Relaxed structures from a DFT study of interstitial H near the interface of nitrided SiO2 on the polar faces of 4H-SiC

They can include metastable forms and reference structures, such as a clean host or a free molecule. Learned potentials proposed many of the starting structures, and made any amorphous part.

A periodic cell (C166H7N26O124Si244, net moment 1 μB), relaxed in HSE06:
567
Lattice="10.6704 11.089 0 -11.524 11.089 0 -0.4669 -0.38 26.8402" pbc="T T T"
C -3.533 11.787 0.562
C 7.564 11.788 0.562
C 3.29 7.291 0.707
C 0.206 7.943 0.696
C -9.491 13.148 0.732
C 1.607 13.149 0.731
C 2.863 18.379 0.707
C -0.22 19.032 0.695
C -0.966 2.938 0.821
C -4.759 6.516 0.767
C -1.392 14.026 0.821
C -5.186 17.605 0.766
C 1.216 5.058 0.886
N -2.722 8.785 0.913
N 8.375 8.785 0.913
N -5.69 9.565 0.895
N 5.407 9.565 0.895
N -0.551 10.968 0.922
N 10.546 10.968 0.922
C 0.789 16.146 0.886
N -1.848 5.822 1.032
N -8.645 10.248 0.966
N 2.452 10.248 0.966
N -6.515 12.464 0.951
N 4.582 12.464 0.951
N -4.427 14.695 0.996
N 6.67 14.695 0.996
N -7.328 15.372 0.999
N 3.769 15.372 0.999
N -2.275 16.911 1.032
Si -6.069 7.853 1.307
Si 5.028 7.853 1.306
Si 1.993 8.548 1.35
Si -1.05 9.286 1.316
Si -3.992 10.006 1.278
Si 7.105 10.006 1.278
Si -1.792 12.221 1.329
Si 9.305 12.221 1.329
Si 1.566 19.637 1.35
Si -1.476 20.374 1.316
Si 0.767 3.331 1.445
Si 2.947 5.516 1.445
Si -3.05 7.075 1.423
Si -6.957 10.757 1.387
Si 4.141 10.757 1.387
Si -9.945 11.412 1.379
Si 1.153 11.412 1.379
Si -4.84 12.99 1.371
Si 6.257 12.99 1.371
Si -7.762 13.677 1.386
Si 3.335 13.677 1.386
Si 0.341 14.42 1.444
Si 2.52 16.605 1.445
Si -3.477 18.164 1.423
Si -2.32 4.135 1.454
Si -0.16 6.248 1.486
Si -2.747 15.223 1.454
Si -5.68 15.865 1.457
Si 5.417 15.865 1.457
Si -0.587 17.337 1.486
C -6.104 7.773 3.217
C 4.993 7.773 3.217
C 1.992 8.496 3.244
C -0.971 9.237 3.226
C -3.967 10.029 3.203
C 7.13 10.029 3.203
C -1.839 12.221 3.23
C 9.258 12.221 3.23
C 1.565 19.585 3.244
C -1.397 20.326 3.225
C 0.747 3.332 3.309
C -2.265 4.087 3.318
C 2.883 5.564 3.311
C -0.12 6.287 3.335
C -3.119 7.056 3.296
C -6.955 10.732 3.27
C 4.142 10.732 3.27
C -9.945 11.467 3.266
C 1.152 11.467 3.266
C -4.812 12.944 3.26
C 6.285 12.944 3.26
C -7.81 13.679 3.277
C 3.287 13.679 3.277
C 0.321 14.421 3.309
C -2.692 15.176 3.318
C -5.667 15.917 3.32
C 5.43 15.917 3.32
C 2.456 16.653 3.311
C -0.546 17.376 3.335
C -3.546 18.145 3.295
Si 0.3 1.604 3.898
Si 2.455 3.829 3.926
Si -0.549 4.56 3.936
Si -3.54 5.328 3.936
Si 4.584 6.063 3.919
Si 1.591 6.786 3.921
Si -1.408 7.538 3.918
Si -4.399 8.298 3.874
Si 6.699 8.298 3.874
Si -7.388 9.005 3.878
Si 3.709 9.005 3.878
Si 0.722 9.738 3.886
Si -2.259 10.486 3.859
Si 8.839 10.486 3.859
Si -5.247 11.229 3.893
Si 5.85 11.229 3.893
Si -8.237 11.958 3.906
Si 2.86 11.958 3.906
Si -0.126 12.693 3.898
Si -3.116 13.44 3.904
Si 7.981 13.44 3.904
Si -6.096 14.178 3.912
Si 5.001 14.178 3.912
Si 2.028 14.918 3.926
Si -0.976 15.649 3.935
Si -3.967 16.417 3.936
Si 4.157 17.152 3.92
Si 1.164 17.875 3.921
Si -1.835 18.627 3.918
Si 0.295 20.827 3.886
C 0.3 1.607 5.787
C 2.448 3.834 5.807
C -0.548 4.568 5.812
C -3.54 5.325 5.813
C 4.58 6.063 5.803
C 1.587 6.791 5.808
C -1.41 7.537 5.802
C -4.403 8.283 5.78
C 6.694 8.283 5.78
C -7.387 9.003 5.783
C 3.71 9.003 5.783
C 0.727 9.735 5.781
C -2.261 10.479 5.763
C 8.836 10.479 5.763
C -5.248 11.226 5.791
C 5.849 11.226 5.791
C -8.234 11.962 5.797
C 2.863 11.962 5.797
C -0.127 12.695 5.787
C -3.112 13.439 5.793
C 7.985 13.439 5.793
C -6.091 14.182 5.798
C 5.006 14.182 5.798
C 2.021 14.923 5.807
C -0.975 15.657 5.812
C -3.967 16.414 5.813
C 4.153 17.152 5.803
C 1.161 17.88 5.808
C -1.837 18.626 5.802
C 0.3 20.824 5.781
Si 0.736 3.334 6.414
Si -2.264 4.083 6.412
Si 2.876 5.563 6.421
Si -0.128 6.304 6.415
Si -3.119 7.05 6.424
Si -6.103 7.784 6.423
Si 4.994 7.784 6.423
Si 2.008 8.513 6.428
Si -0.98 9.258 6.416
Si -3.968 9.998 6.412
Si 7.129 9.998 6.412
Si -6.956 10.728 6.418
Si 4.141 10.728 6.418
Si -9.943 11.458 6.403
Si 1.155 11.458 6.403
Si -1.834 12.197 6.399
Si 9.263 12.197 6.399
Si -4.817 12.948 6.422
Si 6.28 12.948 6.422
Si -7.796 13.689 6.416
Si 3.301 13.689 6.417
Si 0.31 14.423 6.414
Si -2.691 15.172 6.412
Si -5.672 15.912 6.427
Si 5.425 15.912 6.427
Si 2.45 16.652 6.421
Si -0.555 17.393 6.415
Si -3.546 18.139 6.424
Si 1.581 19.602 6.428
Si -1.406 20.347 6.416
C -1.407 1.104 8.276
C 0.737 3.337 8.294
C -2.27 4.089 8.282
C -5.249 4.822 8.314
C 2.879 5.563 8.298
C -0.133 6.309 8.29
C -3.116 7.045 8.315
C -6.105 7.778 8.313
C 4.992 7.778 8.313
C -9.091 8.511 8.324
C 2.006 8.511 8.324
C -0.978 9.261 8.309
C -3.97 9.995 8.304
C 7.127 9.995 8.304
C -6.958 10.727 8.313
C 4.139 10.727 8.314
C -9.94 11.453 8.281
C 1.158 11.453 8.282
C -1.834 12.192 8.276
C -4.818 12.952 8.31
C 6.279 12.951 8.31
C -7.79 13.693 8.293
C 3.307 13.693 8.293
C 0.31 14.426 8.294
C -2.697 15.178 8.282
C -5.676 15.911 8.314
C 2.452 16.652 8.297
C -0.56 17.398 8.29
C -3.543 18.134 8.315
C -1.405 20.35 8.308
Si -1.004 2.838 8.865
Si -3.966 3.593 8.937
Si 1.164 5.097 8.89
Si -1.829 5.805 8.933
Si -4.825 6.547 8.945
Si -2.685 8.773 8.94
Si -5.677 9.495 8.947
Si 5.42 9.495 8.947
Si -11.64 10.984 8.935
Si -0.543 10.984 8.935
Si -3.537 11.718 8.934
Si 7.56 11.718 8.934
Si -6.526 12.455 8.939
Si 4.571 12.455 8.94
Si -9.488 13.167 8.887
Si 1.609 13.167 8.887
Si -1.431 13.927 8.865
Si -4.393 14.682 8.937
Si -7.379 15.416 8.95
Si 3.718 15.416 8.949
Si 0.737 16.186 8.889
Si -2.256 16.894 8.933
Si -5.252 17.636 8.945
Si -3.111 19.862 8.94
Si -7.809 7.279 8.957
Si 3.288 7.279 8.958
Si 0.292 8.022 8.953
Si -8.667 10.235 8.955
Si 2.43 10.235 8.956
Si -0.135 19.111 8.952
C -1.012 2.836 10.712
C 1.166 5.109 10.749
C -9.477 13.156 10.746
C 1.62 13.156 10.746
C -1.439 13.925 10.712
C 0.739 16.198 10.749
C -3.959 3.598 10.829
C -1.825 5.801 10.833
C -4.822 6.545 10.839
C -2.683 8.781 10.832
C -5.684 9.484 10.845
C 5.414 9.484 10.846
C -11.632 10.993 10.838
C -0.535 10.993 10.839
C -3.536 11.723 10.829
C 7.562 11.723 10.829
C -6.531 12.456 10.832
C 4.566 12.455 10.833
C -4.385 14.688 10.829
C -2.252 16.891 10.833
C -5.249 17.635 10.839
C -3.109 19.87 10.831
C -7.817 7.271 10.862
C 3.28 7.271 10.863
C 0.279 8.018 10.859
C -8.674 10.23 10.864
C 2.423 10.229 10.865
C -7.377 15.419 10.856
C 3.72 15.418 10.856
C -0.148 19.107 10.858
Si 0.732 3.335 11.139
Si 0.306 14.424 11.139
Si -1.388 1.145 11.433
Si -2.231 4.064 11.435
Si -3.107 7.049 11.433
Si -1.815 12.234 11.433
Si -4.824 12.963 11.437
Si 6.273 12.963 11.438
Si -2.658 15.154 11.435
Si -3.533 18.138 11.433
Si -5.232 4.823 11.477
Si 2.844 5.542 11.489
Si -0.121 6.277 11.487
Si -6.112 7.752 11.491
Si 4.985 7.752 11.492
Si -9.113 8.496 11.483
Si 1.984 8.496 11.485
Si -0.98 9.282 11.473
Si -3.978 10.001 11.451
Si 7.119 10.001 11.451
Si -6.958 10.727 11.458
Si 4.139 10.727 11.46
Si -9.934 11.485 11.5
Si 1.163 11.485 11.501
Si -7.819 13.691 11.459
Si 3.278 13.69 11.46
Si -5.659 15.912 11.477
Si 2.417 16.63 11.489
Si -0.547 17.366 11.487
Si -1.406 20.372 11.473
C 0.734 3.33 12.862
C 0.307 14.419 12.862
C -1.37 1.173 13.33
C -3.099 7.061 13.296
C -3.989 10.012 13.336
C 7.108 10.012 13.336
C -6.962 10.714 13.347
C 4.135 10.713 13.349
C -1.797 12.262 13.331
C -4.841 12.976 13.305
C 6.256 12.976 13.306
C -3.525 18.151 13.296
C -2.194 4.051 13.351
C -5.192 4.833 13.39
C 2.823 5.503 13.426
C -0.129 6.253 13.439
C -6.13 7.722 13.412
C 4.967 7.722 13.413
C -9.131 8.486 13.367
C 1.965 8.486 13.369
C -0.987 9.315 13.382
C -7.837 13.704 13.366
C 3.26 13.703 13.367
C -2.621 15.14 13.352
C -5.618 15.922 13.391
C 2.396 16.592 13.425
C -0.556 17.343 13.439
C -1.413 20.405 13.38
C -9.933 11.508 13.486
C 1.164 11.508 13.488
Si 0.357 1.842 13.885
Si -2.691 2.359 13.919
Si 2.209 3.737 13.878
Si -0.374 4.383 13.89
Si -3.432 5.334 13.918
Si -7.415 8.985 13.923
Si 3.681 8.984 13.925
Si -2.297 10.557 13.94
Si 8.801 10.557 13.939
Si -5.271 11.253 13.939
Si 5.827 11.253 13.94
Si -0.069 12.931 13.886
Si -3.118 13.448 13.919
Si 1.783 14.826 13.878
Si -0.8 15.473 13.89
Si -3.858 16.424 13.917
Si -1.42 7.585 13.952
Si -4.399 8.266 13.963
Si 6.699 8.266 13.963
Si -8.191 11.98 13.999
Si 2.907 11.98 14
Si -6.103 14.219 13.986
Si 4.994 14.219 13.986
Si -1.847 18.676 13.951
Si -6.546 5.962 14.052
Si 4.551 5.962 14.052
Si 1.565 6.734 14.081
Si -10.38 9.746 14.061
Si 0.715 9.745 14.063
Si 1.139 17.824 14.078
C 0.733 3.3 15.175
C 0.307 14.39 15.174
H -4.384 8.262 15.443
H 6.713 8.263 15.443
O -3.135 5.457 15.529
O -7.613 8.946 15.545
O 3.48 8.944 15.547
O -3.56 16.55 15.529
O -2.709 2.193 15.558
O -2.552 10.742 15.573
O 8.547 10.743 15.572
O -7.885 12.063 15.621
O 3.213 12.064 15.623
O -3.138 13.281 15.557
O 4.549 5.674 15.692
N -1.591 7.78 15.664
N -5.227 11.505 15.681
N 5.872 11.506 15.682
N -6.151 14.196 15.747
N 4.946 14.197 15.747
O 4.122 16.764 15.691
N -2.018 18.875 15.663
N 0.731 9.431 15.808
N 0.309 20.522 15.805
N 1.63 6.801 15.86
N 1.207 17.892 15.857
Si -3.607 11.847 16.183
Si 7.492 11.848 16.184
H 0.717 3.272 16.262
Si -8.968 8.445 16.28
Si 2.125 8.444 16.284
Si -6.47 12.559 16.284
Si 4.629 12.56 16.285
H 0.291 14.361 16.262
Si -2.105 6.324 16.424
Si -2.528 17.417 16.422
O -0.734 5.45 16.694
Si -0.621 8.779 16.691
Si -6.508 15.586 16.73
Si 4.587 15.586 16.73
O -1.155 16.545 16.682
Si -1.043 19.872 16.689
Si 0.61 6.263 17.175
Si 0.187 17.357 17.172
O -4.972 5.18 17.705
O -2.871 6.77 17.745
O 0.029 7.689 17.717
O -5.393 16.267 17.702
O -3.289 17.856 17.747
O -0.397 18.78 17.714
O -8.517 8.444 17.808
O 2.575 8.452 17.812
O -1.324 9.693 17.825
O -3.618 11.957 17.762
O 7.484 11.957 17.763
O -7.592 15.023 17.84
O 3.502 15.021 17.838
O -1.736 20.794 17.822
O -6.623 12.607 17.899
O 4.478 12.609 17.9
H -1.504 14.185 18.232
Si -4.215 6.348 18.52
Si -4.635 17.433 18.518
O 1.154 5.663 18.604
O 0.728 16.755 18.602
O -5.128 7.674 18.698
O 5.978 7.671 18.695
O 0.278 0.669 18.832
O -0.124 11.729 18.814
Si -7.525 13.675 18.751
Si 3.575 13.675 18.752
O -9.01 13.081 18.956
O 2.094 13.075 18.962
Si -1.076 10.474 19.213
Si -1.507 21.57 19.215
Si -8.633 8.863 19.346
O -5.057 10.336 19.317
O 6.028 10.334 19.31
Si -3.897 11.472 19.266
Si 7.194 11.465 19.263
Si 2.471 8.856 19.355
O -9.031 10.428 19.376
O 2.091 10.425 19.407
Si -9.804 11.838 19.568
Si 1.304 11.829 19.573
Si -5.561 8.839 19.736
Si 5.542 8.833 19.735
O 8.571 10.829 19.77
O -2.512 10.854 19.772
O -3.65 5.805 19.925
O -4.074 16.887 19.924
Si 0.683 6.379 20.024
O -7.151 8.782 19.969
O 3.953 8.756 19.973
Si 0.257 17.471 20.022
O -0.953 6.207 20.122
O 1.431 7.838 20.081
O -4.109 12.815 20.133
O 6.989 12.807 20.133
O -1.378 17.295 20.122
O 1.003 18.932 20.077
O -6.906 13.869 20.222
O 4.195 13.876 20.221
O -0.376 9.825 20.563
O -0.802 20.922 20.563
Si -2.289 5.505 20.747
O -2.171 3.878 20.847
Si -2.715 16.598 20.752
O -2.598 14.972 20.871
O -4.892 8.459 21.148
O 6.221 8.462 21.144
O -10.103 11.97 21.167
O 0.98 11.972 21.166
Si -3.18 2.699 21.33
Si -3.61 13.789 21.337
O 1.19 5.671 21.395
O 0.766 16.764 21.393
Si -6.399 13.694 21.742
Si 4.703 13.699 21.741
Si -10.886 10.696 21.829
Si 0.207 10.693 21.829
O -4.982 14.467 21.889
O 6.122 14.469 21.884
O -2.529 6.103 22.22
O -3.479 10.407 22.157
O 7.621 10.413 22.163
O -6.081 12.16 22.173
O 5.018 12.165 22.172
O -2.956 17.211 22.217
O -2.458 1.833 22.495
Si -4.483 9.202 22.503
Si 6.618 9.206 22.503
O -2.89 12.917 22.499
O -0.567 0.069 22.774
O -9.835 9.933 22.8
O 1.262 9.935 22.798
O -0.999 11.15 22.775
O -7.534 14.203 22.755
O 3.57 14.209 22.755
Si 1.293 5.778 22.999
Si -2.556 11.414 23.003
Si 8.546 11.421 23.004
Si 0.867 16.868 22.998
O -5.758 9.816 23.272
O 5.335 9.817 23.261
O -3.75 8.144 23.431
O 7.343 8.151 23.44
O 1.842 4.367 23.526
Si -3.362 6.593 23.491
O 2.337 6.917 23.461
Si 4.866 11.327 23.547
O 1.417 15.456 23.522
Si -3.789 17.69 23.493
O 1.911 18.006 23.462
Si -6.231 11.326 23.551
O -4.696 5.699 23.688
O -5.12 16.791 23.687
O -0.091 6.107 23.754
O -0.517 17.194 23.753
O -7.79 11.302 23.885
O 3.307 11.305 23.882
Si 3.189 3.662 24.034
Si 2.763 14.752 24.033
Si -9.06 10.364 24.162
Si 2.038 10.366 24.16
O -2.909 11.099 24.568
O 8.196 11.105 24.57
O -6.515 7.317 24.685
O 4.582 7.317 24.684
O 4.198 4.683 24.776
Si -5.806 5.866 24.838
Si 5.292 5.866 24.837
O -2.453 6.531 24.805
Si -8.109 7.525 24.799
Si 2.989 7.526 24.798
O -5.379 11.958 24.796
O 5.721 11.954 24.793
O 3.769 15.774 24.779
O -2.878 17.623 24.805
O -8.542 9.056 24.928
O 2.557 9.057 24.925
Si -0.969 6.046 25.111
O -10.007 11.232 25.133
O 1.091 11.232 25.132
O -8.877 13.634 25.072
O 2.221 13.635 25.07
Si -1.395 17.134 25.11
O -0.046 2.169 25.234
O -0.472 13.258 25.233
O -2.817 2.361 25.37
O -3.242 13.446 25.369
O -1.119 4.47 25.491
Si -3.917 11.95 25.525
Si 7.181 11.951 25.525
O -1.547 15.558 25.491
Si 1.432 1.66 25.694
Si 1.006 12.75 25.693
Si -1.358 2.911 25.845
Si -1.784 13.999 25.845
O 2.545 6.72 26.142
O -0.298 7.137 26.143
O 2.119 17.808 26.143
O -0.723 18.225 26.143
O -4.995 5.876 26.227
O -5.422 16.965 26.226
H 0.788 4.683 26.637
H 0.362 15.772 26.637
